Relaxed surfaces of Sc2Ti2O7 (C2/c)

Miller indices refer to the conventional cell with roughly a = 12.3 Å, b = 7.2 Å, c = 11.1 Å, beta = 100.5°. A slab's termination, or an adsorbate's site, needn't be the most stable one. Unless it was free, the lattice is the bulk crystal's, which may come from another functional.

A (20-1) slab (56 O, 16 Sc and 16 Ti atoms), relaxed in r2SCAN+rVV10+U with the first 38 atoms held:
88
Lattice="7.3015 0 0 -3.6507 11.7338 0 0 0 25.5083" pbc="T T F"
O 2.901 9.928 10.633
O 4.556 7.057 10.74
O 2.769 3.763 10.87
O -1.511 9.5 10.892
Sc -2.779 11.097 11.178
Sc 4.783 4.954 11.277
Ti -1.112 7.806 11.35
Ti 3.297 2.044 11.361
Ti 6.374 2.044 11.361
Ti 2.538 8.016 11.372
Sc 1.132 10.868 11.445
Sc 0.871 4.725 11.544
O 2.14 6.322 11.83
O 2.769 0.325 11.851
O 0.905 8.765 11.982
O -0.75 5.894 12.089
O 4.806 2.894 12.236
O 6.323 0.343 12.279
O 0.305 2.838 12.485
O 3.345 8.223 13.023
O -2.672 10.718 13.229
O -1.155 8.167 13.272
O 4.4 5.167 13.419
O 2.746 2.296 13.527
O 1.511 4.739 13.679
O 0.882 10.736 13.657
Sc 2.779 6.336 13.965
Sc 2.518 0.193 14.063
Ti 1.112 3.045 14.136
Ti -2.723 9.017 14.147
Ti 0.354 9.017 14.147
Ti 4.763 3.255 14.159
Sc -1.132 6.107 14.232
Sc 2.779 11.698 14.33
O 5.161 1.561 14.616
O 0.882 7.298 14.638
O -0.905 4.004 14.768
O 0.75 1.133 14.875
O -0.434 5.83 7.449
O 2.565 5.967 7.702
O 0.763 8.629 7.683
O 5.188 2.492 8.004
O 0.815 2.771 7.952
O 6.288 0.049 8.088
O 4.628 8.336 8.113
Ti 0.842 6.746 8.278
Ti 0.629 0.937 8.44
Sc -0.79 4.118 8.446
O -2.013 11.186 8.495
Sc 2.256 9.721 8.61
Ti 4.515 1.033 8.678
Sc 2.496 3.969 8.781
Ti 3.918 6.829 8.761
Sc -0.932 9.354 8.767
O 4.487 5.011 9.147
O 2.897 1.814 9.263
O 0.625 10.686 9.364
O 0.96 5.072 9.474
O 2.385 7.721 9.469
O -0.307 7.528 9.726
O 0.363 1.156 10.247
O 4.87 1.178 10.497
O -0.952 3.708 10.454
O -1.219 9.883 15.011
O 4.602 7.353 15.054
O 3.287 9.905 15.261
O 3.958 3.533 15.783
O 1.265 3.34 16.039
O 2.691 5.989 16.035
O 3.026 0.375 16.144
O 0.753 9.247 16.246
O -0.837 6.05 16.362
Sc 4.582 1.707 16.741
Ti -0.267 4.232 16.748
Sc 1.155 7.092 16.727
Ti -0.865 10.028 16.83
Sc 1.395 1.34 16.898
O 2.013 11.609 17.013
Sc 4.441 6.943 17.062
Ti 3.022 10.124 17.068
Ti 2.809 4.315 17.231
O 6.324 2.725 17.395
O -2.637 11.012 17.42
O -1.537 8.569 17.505
O 2.836 8.29 17.556
O 2.887 2.432 17.825
O 1.086 5.094 17.807
O 4.084 5.231 18.059
